Relaxed surfaces of Lu7Na2CsO12 (C2/m)

Miller indices refer to the conventional cell with roughly a = 5.8 Å, b = 10.0 Å, c = 12.4 Å, beta = 98.9°. A slab's termination, or an adsorbate's site, needn't be the most stable one. Unless it was free, the lattice is the bulk crystal's, which may come from another functional.

A (001) slab (2 Cs, 14 Lu, 4 Na and 24 O atoms), relaxed in r2SCAN:
44
Lattice="5.8141 0 0 0 10.0381 0 0 0 28.9602" pbc="T T F"
Cs 0.89 5.019 8.547
O 1.892 0 10.697
O 4.814 1.719 10.837
O 1.885 3.413 10.821
O 4.861 5.019 10.792
O 1.885 6.625 10.821
O 4.814 8.319 10.837
Lu 5.777 0 11.6
Lu 2.85 1.658 11.6
Lu 2.85 8.381 11.6
Lu 5.789 3.336 11.807
Lu 2.936 5.019 11.773
Lu 5.789 6.702 11.807
O 3.664 0 13.012
O 1 1.562 13.039
O 1 8.476 13.039
O 3.927 3.486 13.135
O 3.927 6.552 13.135
O 0.815 5.019 13.169
Lu 1.887 0 14.396
Na 4.772 1.659 14.446
Na 4.772 8.379 14.446
Na 1.945 3.36 14.515
Na 1.945 6.678 14.515
Lu 4.829 5.019 14.564
O 0.088 0 15.791
O 2.79 1.533 15.825
O 2.79 8.505 15.825
O 5.717 3.457 15.921
O 3.053 5.019 15.948
O 5.717 6.581 15.921
Lu 3.781 0 17.188
Lu 0.927 1.683 17.154
Lu 0.927 8.355 17.154
Lu 3.866 3.361 17.361
Lu 0.939 5.019 17.361
Lu 3.866 6.677 17.361
O 4.831 1.606 18.139
O 1.902 3.3 18.123
O 1.902 6.738 18.123
O 4.831 8.432 18.139
O 1.856 0 18.168
O 4.824 5.019 18.263
Cs 0.013 0 20.413

A (13-3) slab (5 Cs, 35 Lu, 10 Na and 60 O atoms), relaxed in r2SCAN:
110
Lattice="10.0622 0 0 -3.4043 14.7758 0 0 0 27.3836" pbc="T T F"
O -0.052 11.83 8.143
O 6.781 11.666 8.292
O 3.359 11.813 8.278
Cs -1.556 9.266 8.578
Lu 5.12 12.826 8.606
Lu 1.656 12.885 8.619
Lu -1.711 12.952 8.634
Na 1.638 1.445 8.812
Na 8.412 1.405 8.781
O 6.668 14.532 8.828
O 3.452 3.174 8.924
O 6.564 3.175 8.938
O 0.081 14.744 8.893
O 3.133 14.765 8.877
Lu 5.019 1.506 9.028
O -0.023 3.177 9.144
Lu 8.338 4.642 9.13
Lu 1.664 4.667 9.109
Lu 5.004 4.743 9.202
O -0.043 6.001 9.193
O 3.3 6.006 9.299
O 6.716 6.031 9.274
O 4.981 13.083 10.719
O -1.688 13.113 10.767
O 1.663 13.056 10.767
Cs 3.37 10.343 10.909
Lu -0.007 14.325 11.109
Lu 3.331 14.339 11.093
Lu 6.666 14.355 11.057
O 5.026 1.272 11.153
O 8.51 1.332 11.331
O 1.54 1.368 11.33
Lu -0.014 2.911 11.347
O 8.474 4.648 11.259
O 1.543 4.661 11.253
Lu -0.031 6.414 11.328
Na 3.295 2.954 11.357
Na 6.739 2.953 11.372
O 5.01 4.773 11.4
Lu 3.308 6.436 11.392
Lu 6.656 6.492 11.366
O -1.696 7.674 11.659
O 1.636 7.679 11.686
O 4.968 7.739 11.673
O -0.056 14.674 13.225
O 3.301 14.687 13.227
O 6.696 14.569 13.273
Lu 1.66 1.114 13.596
Lu 8.439 1.051 13.595
Lu 5.031 1.151 13.562
O -0.013 2.771 13.594
O 6.548 6.222 13.644
O 3.466 2.904 13.74
O 6.547 2.933 13.727
Na 1.661 4.568 13.705
Lu 5.007 4.563 13.692
Na 8.353 4.558 13.679
O 3.467 6.194 13.657
Cs -1.726 11.951 13.692
O -0.035 6.356 13.789
Lu -1.708 8.012 13.788
Lu 4.983 7.976 13.821
Lu 1.575 8.076 13.789
O -0.086 9.334 14.111
O 3.309 9.216 14.156
O 6.666 9.228 14.158
O 5.046 1.388 15.711
O 8.378 1.448 15.698
O 1.648 1.452 15.724
Lu 3.358 2.635 16.018
Lu 6.706 2.691 15.992
O 5.004 4.354 15.984
Lu -0.034 6.216 16.037
Na 3.275 6.174 16.011
Na 6.719 6.172 16.026
Lu -0.017 2.713 16.056
O 1.54 4.478 16.124
O 8.471 4.465 16.13
O -1.588 7.758 16.054
O 1.504 7.795 16.053
O 4.988 7.855 16.23
Lu -0.056 9.548 16.326
Lu 3.279 9.564 16.291
Lu 6.617 9.578 16.275
Cs 3.24 13.559 16.475
O -1.764 10.79 16.617
O 4.947 10.847 16.616
O 1.629 10.819 16.665
O 3.298 3.096 18.11
O 6.714 3.121 18.085
O -0.006 3.126 18.191
Lu 5.01 4.383 18.182
O -0.026 5.949 18.24
Lu 1.676 4.485 18.254
Lu 8.35 4.46 18.274
O 3.45 5.952 18.446
Lu 4.995 7.62 18.356
O 6.562 5.952 18.459
O 3.477 9.138 18.506
O 6.528 9.159 18.49
Na -1.686 7.682 18.572
Na 1.602 7.722 18.602
O -0.059 9.37 18.555
Lu -1.742 10.951 18.75
Lu 4.953 11.018 18.764
Lu 1.49 11.076 18.778
Cs -1.897 14.637 18.805
O 3.25 12.089 19.105
O -0.172 12.236 19.091
O 6.662 12.072 19.241

A (101) slab (5 Cs, 35 Lu, 10 Na and 60 O atoms), relaxed in r2SCAN:
110
Lattice="10.0381 0 0 0 14.7594 0 0 0 27.4256" pbc="T T F"
O 3.386 11.831 8.132
O 6.652 11.831 8.132
O 0 11.645 8.383
Cs 5.019 9.331 8.552
Lu 1.635 12.847 8.587
Lu 8.403 12.847 8.587
Lu 5.019 12.963 8.636
Na 1.626 1.434 8.77
Na 8.412 1.434 8.77
O 0 14.503 8.803
O 3.494 0.016 8.875
O 6.544 0.016 8.875
O 3.464 3.207 8.94
O 6.574 3.207 8.94
Lu 5.019 1.547 9.033
O 0 3.198 9.14
Lu 1.692 4.687 9.129
Lu 8.346 4.687 9.129
Lu 5.019 4.76 9.24
O 0 5.999 9.244
O 3.333 6.064 9.302
O 6.705 6.064 9.302
O 1.687 13.072 10.706
O 8.351 13.072 10.706
O 5.019 13.098 10.793
Cs 0 10.349 11.017
Lu 0 14.324 11.048
Lu 3.324 14.35 11.079
Lu 6.714 14.35 11.079
O 5.019 1.309 11.152
O 1.55 1.344 11.316
O 8.488 1.344 11.316
Lu 0 2.908 11.339
O 1.573 4.659 11.27
O 8.465 4.659 11.27
Na 3.3 2.972 11.376
Na 6.738 2.972 11.376
O 5.019 4.792 11.428
Lu 0 6.394 11.366
Lu 3.34 6.497 11.402
Lu 6.698 6.497 11.402
O 1.638 7.686 11.733
O 8.4 7.686 11.733
O 5.019 7.758 11.685
O 3.368 14.653 13.208
O 6.67 14.653 13.208
O 0 14.568 13.274
Lu 1.649 1.078 13.58
Lu 8.389 1.078 13.58
Lu 5.019 1.161 13.576
O 0 2.775 13.576
Na 1.678 4.561 13.713
Lu 5.019 4.561 13.713
Na 8.36 4.561 13.713
O 3.48 6.212 13.675
O 6.558 6.212 13.675
Cs 5.019 11.941 13.713
O 3.48 2.91 13.75
O 6.558 2.91 13.75
O 0 6.347 13.85
Lu 1.649 8.044 13.845
Lu 5.019 7.961 13.849
Lu 8.389 8.044 13.845
O 3.368 9.228 14.218
O 6.67 9.228 14.218
O 0 9.313 14.151
O 1.638 1.436 15.692
O 5.019 1.364 15.74
O 8.4 1.436 15.692
Lu 3.34 2.625 16.023
Lu 6.698 2.625 16.023
O 5.019 4.329 15.998
Na 3.3 6.15 16.05
Na 6.738 6.15 16.05
Lu 0 2.728 16.059
Lu 0 6.214 16.087
O 1.55 7.778 16.109
O 8.488 7.778 16.109
O 1.573 4.462 16.155
O 8.465 4.462 16.155
O 5.019 7.812 16.274
Lu 3.324 9.531 16.346
Lu 6.714 9.531 16.346
Lu 0 9.557 16.377
Cs 0 13.532 16.409
O 5.019 10.783 16.633
O 1.687 10.81 16.719
O 8.351 10.81 16.719
O 3.333 3.058 18.124
O 6.705 3.058 18.124
O 0 3.123 18.181
Lu 5.019 4.362 18.186
Lu 1.692 4.435 18.296
Lu 8.346 4.435 18.296
O 0 5.924 18.285
Lu 5.019 7.575 18.393
O 3.464 5.915 18.486
O 6.574 5.915 18.486
O 3.494 9.106 18.551
O 6.544 9.106 18.551
O 0 9.379 18.623
Na 1.626 7.688 18.656
Na 8.412 7.688 18.656
Lu 5.019 10.919 18.79
Lu 1.635 11.034 18.839
Lu 8.403 11.034 18.839
Cs 5.019 14.551 18.874
O 0 12.236 19.043
O 3.386 12.05 19.293
O 6.652 12.05 19.293

A (311) slab (6 Cs, 42 Lu, 12 Na and 72 O atoms), relaxed in r2SCAN:
132
Lattice="14.3738 0 0 -6.2308 14.0123 0 0 0 28.2604" pbc="T T F"
O 9.447 4.935 7.919
Lu 10.797 3.658 8.675
Na 0.388 1.482 8.978
O 12.799 2.712 9.003
O 7.601 7.718 9.01
Lu 9.299 6.605 9.156
O 2.498 0.391 9.427
O 6.462 10.846 9.537
Lu -1.709 13.403 9.484
O 11.718 5.348 9.632
Cs 3.403 11.666 9.638
O -0.177 12.056 9.602
Lu 8.06 9.545 9.811
O 1.35 3.513 9.918
Lu -0.699 4.427 9.933
O 10.181 8.485 10.064
O 5.286 13.834 10.144
Lu 3.276 2.324 10.163
Na -2.021 7.537 10.179
O 5.106 1.157 10.303
O 0.26 6.369 10.437
O 10.377 2.985 10.612
Lu 6.842 12.544 10.583
Lu 2.201 5.355 10.83
Na -3.184 10.428 10.766
O 9.069 11.707 10.804
Lu 12.084 1.631 10.899
O 3.983 4.204 10.923
O 9.185 6.007 11.211
O -0.158 0.555 11.254
Cs 6.02 6.661 11.254
Lu 0.936 8.357 11.3
O -1.039 9.391 11.276
O -2.288 12.733 11.445
Lu -4.415 13.582 11.369
O 2.795 7.273 11.501
Lu -0.131 11.47 11.594
Lu 10.873 4.798 11.652
O -1.336 3.824 11.851
O 7.968 9.12 11.89
O 1.62 10.279 11.973
O 2.916 1.626 12.134
Na 0.749 2.653 12.121
Lu 9.664 7.854 12.174
Lu 4.998 0.606 12.418
O -2.605 6.906 12.607
O 6.779 12.191 12.679
O 0.397 13.299 12.676
Na -0.463 5.829 12.751
Lu 8.504 10.94 12.844
O 1.85 4.808 12.886
Cs 8.745 1.779 13.026
Lu 4.003 3.767 13.031
O 11.96 1.328 13.058
O -3.693 9.782 13.139
O 5.603 2.424 13.312
O 0.502 7.932 13.344
Lu -1.658 8.885 13.269
Lu 13.621 0.075 13.495
O -4.905 13.021 13.548
Lu 2.834 6.859 13.621
O 10.75 4.278 13.72
Na -2.747 11.953 13.819
O 4.514 5.614 13.912
O -0.617 10.781 13.921
Lu 12.469 3.075 14.121
Lu 1.513 9.915 14.14
O 0.225 2.209 14.339
O 9.468 7.376 14.348
Na 2.355 1.037 14.441
O 3.232 8.712 14.541
Lu 11.148 6.131 14.64
O -1.718 13.982 14.713
Lu 0.361 12.915 14.766
O -0.894 5.058 14.917
O 8.379 10.566 14.949
Lu 1.266 4.105 14.991
O 3.301 3.208 15.122
Lu 9.979 9.223 15.23
Cs 5.237 11.211 15.235
O 2.022 11.662 15.202
Lu 5.478 2.05 15.417
O -2.242 8.183 15.374
Na 0.071 7.162 15.51
O 7.203 0.799 15.581
O 7.354 13.703 15.585
O 2.214 6.084 15.653
Lu -5.39 12.384 15.842
Lu 4.318 5.136 16.086
Na -1.141 10.338 16.139
O -3.308 11.365 16.126
O 12.362 2.712 16.288
O 6.014 3.87 16.371
O 0.944 9.166 16.409
Lu 3.109 8.192 16.608
Lu -0.261 1.52 16.666
O 1.896 0.257 16.815
O 11.187 5.717 16.759
Lu -2.208 13.42 16.891
O 0.647 3.599 16.985
Lu -1.327 4.633 16.96
Cs 7.962 6.329 17.006
O 4.797 6.983 17.049
O -0.233 12.435 17.006
O 9.999 8.787 17.338
Lu -2.593 7.635 17.431
Lu 1.898 11.359 17.362
O 4.912 1.283 17.456
Na 2.792 2.562 17.495
O 3.605 10.005 17.649
Lu 7.14 0.446 17.678
O -0.651 6.621 17.823
O 8.876 11.833 17.958
Na 1.629 5.453 18.081
Lu -3.668 10.666 18.098
O 2.465 13.169 18.116
O 3.801 4.505 18.197
Lu 0.307 8.563 18.328
O -1.742 9.477 18.342
Lu 5.922 3.445 18.449
Cs 10.579 1.324 18.622
O 2.264 7.642 18.628
O -0.214 0.934 18.659
O 7.52 2.144 18.724
O -2.89 12.6 18.833
Lu -4.914 13.6 18.777
Lu 4.683 6.385 19.105
O 6.381 5.272 19.251
O 1.183 10.278 19.258
Na -0.779 11.508 19.283
Lu 3.185 9.332 19.586
O 4.535 8.055 20.342

A (203) slab (5 Cs, 35 Lu, 10 Na and 60 O atoms), relaxed in r2SCAN with the first 36 atoms held:
110
Lattice="10.0381 0 0 -5.019 16.4672 0 0 0 26.7262" pbc="T T F"
Na -1.662 5.627 11.521
Na 1.662 5.627 11.521
Lu 5.019 5.627 11.521
O 0 7.404 11.483
O 0 3.851 11.56
O 0 0.924 11.733
O 3.361 0.96 11.658
O 6.677 0.96 11.658
O 3.466 3.985 11.739
O 6.572 3.985 11.739
Lu 1.673 2.262 11.831
Lu 8.365 2.262 11.831
Lu 5.019 2.272 11.874
Cs 0 14.799 12.632
Lu 0 10.859 13.39
Lu 3.346 10.869 13.432
Lu 6.692 10.869 13.432
O -1.553 9.146 13.525
O 1.553 9.146 13.525
O 5.019 12.207 13.53
O -1.658 12.171 13.605
O 1.658 12.171 13.605
Lu 0 7.503 13.742
Na 3.357 7.503 13.742
Na 6.681 7.503 13.742
O 5.019 9.28 13.703
O 5.019 5.727 13.781
O 1.658 2.836 13.879
O 8.38 2.836 13.879
O 5.019 2.8 13.954
O -1.553 5.861 13.959
O 1.553 5.861 13.959
Lu 0 4.148 14.095
Lu 3.346 4.138 14.052
Lu 6.692 4.138 14.052
Cs 0 0.208 14.852
O 5.019 8.331 9.03
O -1.547 5.496 9.138
O 1.547 5.496 9.138
Lu 3.32 7.002 9.108
Lu 6.718 7.002 9.108
O -1.683 8.372 9.162
O 1.683 8.372 9.162
Cs 0 12.762 9.174
Na 3.407 3.683 9.27
Na 6.631 3.683 9.27
O 5.019 5.542 9.32
Lu 0 7.076 9.258
Lu 0 3.803 9.435
O -3.352 15.717 9.353
O 3.352 15.717 9.353
O 5.019 1.988 9.491
O 1.523 2.272 9.536
O 8.515 2.272 9.536
Lu 0 0.439 9.639
Lu 3.395 0.381 9.639
Lu 6.644 0.381 9.639
O 0 15.526 9.597
Cs 5.019 13.436 10.641
Lu 5.019 9.048 11.062
O 3.452 7.29 11.235
O 6.586 7.29 11.235
Lu -1.686 9.074 11.181
Lu 1.686 9.074 11.181
O 3.362 10.322 11.336
O 6.676 10.322 11.336
O 0 10.383 11.269
O 3.461 11.014 15.692
O 6.577 11.014 15.692
Lu -1.691 12.79 15.657
Lu 1.691 12.79 15.657
Lu 5.019 12.809 15.67
O 0 14.076 15.722
O 0 11.074 15.829
O -3.333 14.107 15.779
O 3.333 14.107 15.779
Na -1.708 9.401 15.885
Na 1.708 9.401 15.885
Lu 5.019 9.468 15.925
O 0 7.595 16.038
O 0 4.657 16.144
O 3.382 4.719 16.104
O 6.656 4.719 16.104
O 3.457 7.759 16.206
O 6.581 7.759 16.206
Lu -1.677 5.913 16.339
Lu 1.677 5.913 16.339
Lu 5.019 6.017 16.393
Cs 5.019 1.744 17.404
Lu 0 14.551 17.84
Lu -3.396 14.712 17.824
Lu 3.396 14.712 17.824
O 5.019 15.936 17.766
O -1.517 12.707 17.883
O 1.517 12.707 17.883
O 5.019 13.032 17.914
Lu 0 11.165 17.967
O 5.019 9.525 18.126
O -1.633 15.744 18.15
O 1.633 15.744 18.15
Lu 0 7.94 18.231
Na -3.393 11.348 18.228
Na 3.393 11.348 18.228
O -1.701 6.674 18.316
O 1.701 6.674 18.316
Lu 3.322 8.048 18.337
Lu 6.716 8.048 18.337
O -1.551 9.534 18.305
O 1.551 9.534 18.305
O 5.019 6.724 18.414

A (312) slab (6 Cs, 42 Lu, 12 Na and 72 O atoms), relaxed in r2SCAN with the first 47 atoms held:
132
Lattice="14.3738 0 0 4.2845 14.7245 0 0 0 26.7326" pbc="T T F"
Cs 5.63 4.454 11.605
O 8.835 5.029 11.55
O 2.425 3.879 11.659
Lu 1.91 5.924 11.923
Na 14.379 10.286 11.892
Lu 12.47 14.633 11.908
O 15.269 8.005 11.977
O 13.376 12.497 12.036
O 7.677 1.975 12.123
O 1.307 0.774 12.302
O 12.229 9.243 12.43
Lu 15.111 2.836 12.458
O 14.185 5.145 12.514
Lu 13.207 7.194 12.472
Lu 11.302 11.552 12.486
O 10.733 13.613 12.642
O 4.363 12.413 12.821
O 13.038 1.89 12.908
O 11.144 6.383 12.966
Lu 10.129 8.464 13.021
Lu 18.228 14.479 13.036
Na 12.035 4.102 13.052
Cs 6.41 9.934 13.339
O 9.615 10.508 13.285
O 3.205 9.359 13.394
Na 10.874 1.041 13.626
Lu 8.965 5.388 13.642
Lu 17.064 11.404 13.657
O 16.049 13.484 13.712
O 9.871 3.252 13.77
O 8.457 7.454 13.858
O 2.087 6.254 14.036
Lu 7.797 2.307 14.22
Lu 15.891 8.315 14.193
O 14.964 10.625 14.248
Lu 13.986 12.673 14.206
O 13.008 14.722 14.164
O 7.228 4.368 14.376
O 15.231 3.168 14.555
O 13.817 7.37 14.643
O 11.924 11.862 14.701
Lu 14.723 5.234 14.771
Na 12.814 9.582 14.786
Lu 10.909 13.943 14.755
O 6.11 1.264 15.019
O 14.073 0.114 15.128
Cs 2.905 0.689 15.074
O 4.568 7.846 7.844
Na 17.004 13.942 8.402
Lu 10.856 3.515 8.542
Lu 4.302 9.722 8.468
O 11.745 1.434 8.646
O 10.661 5.516 8.611
O 17.708 11.749 8.6
O 4.057 4.585 9.029
Lu 3.454 6.519 9.012
O 14.85 13.055 9.098
Lu 9.838 0.488 9.175
O 9.166 2.552 9.184
O 16.743 9.071 9.196
O 2.754 1.524 9.339
Lu 15.837 11.033 9.296
Na 14.766 7.81 9.532
Lu 2.381 3.564 9.576
O 15.814 5.708 9.621
O 13.765 10.199 9.6
Lu 12.941 12.225 9.829
Cs 8.965 13.999 9.809
O 12.309 14.243 9.803
O 5.967 13.21 9.958
Na 13.677 4.928 10.091
Lu 1.25 0.488 10.216
O 14.444 2.564 10.312
Lu 11.813 9.13 10.262
O 12.633 7.104 10.425
O 11.193 11.194 10.393
O 4.777 10.03 10.488
O 11.42 3.676 10.629
Lu 10.528 6.116 10.579
Lu 4.347 12.176 10.625
Lu 12.535 1.702 10.687
O 17.689 14.384 10.763
O 10.034 8.178 10.892
O 3.622 6.963 11.104
O 10.299 0.825 11.233
Lu 9.324 3.003 11.295
Lu 3.088 8.984 11.316
O 16.442 11.17 11.319
Na 15.624 13.397 11.413
Lu 13.559 2.15 15.312
Na 11.561 6.483 15.252
Lu 9.742 10.87 15.336
O 10.742 8.73 15.423
O 12.585 4.302 15.454
O 9.199 12.898 15.596
O 17.164 11.704 15.829
Lu 10.351 3.441 15.983
O 9.492 5.48 15.955
Lu 8.468 7.674 16.039
O 11.464 1.417 16.078
Lu 16.653 13.756 16.071
O 8.035 9.834 16.176
O 15.984 8.677 16.309
O 14.568 12.791 16.286
O 8.444 2.576 16.392
Lu 15.376 10.736 16.402
Na 9.193 0.249 16.533
Lu 7.261 4.636 16.459
Cs 3.863 5.95 16.679
O 6.851 6.648 16.73
Lu 14.225 7.65 16.831
O 14.861 5.636 16.888
Lu 6.103 1.553 17.098
O 13.4 9.69 17.1
Na 12.446 12.054 17.123
O 11.373 14.165 17.088
O 5.746 3.584 17.334
Lu 11.339 8.858 17.43
O 13.763 2.587 17.476
Lu 13.052 4.657 17.493
O 12.31 6.832 17.592
O 10.386 10.865 17.553
O 4.417 0.468 17.698
Lu 9.414 13.272 17.661
O 11.177 3.684 18.043
Lu 12.086 1.614 18.1
O 9.445 8.16 18.11
O 16.907 14.369 18.066
Lu 8.459 10.152 18.168
Na 10.166 5.931 18.257
Cs 5.705 14.021 18.423
O 7.97 12.075 18.685
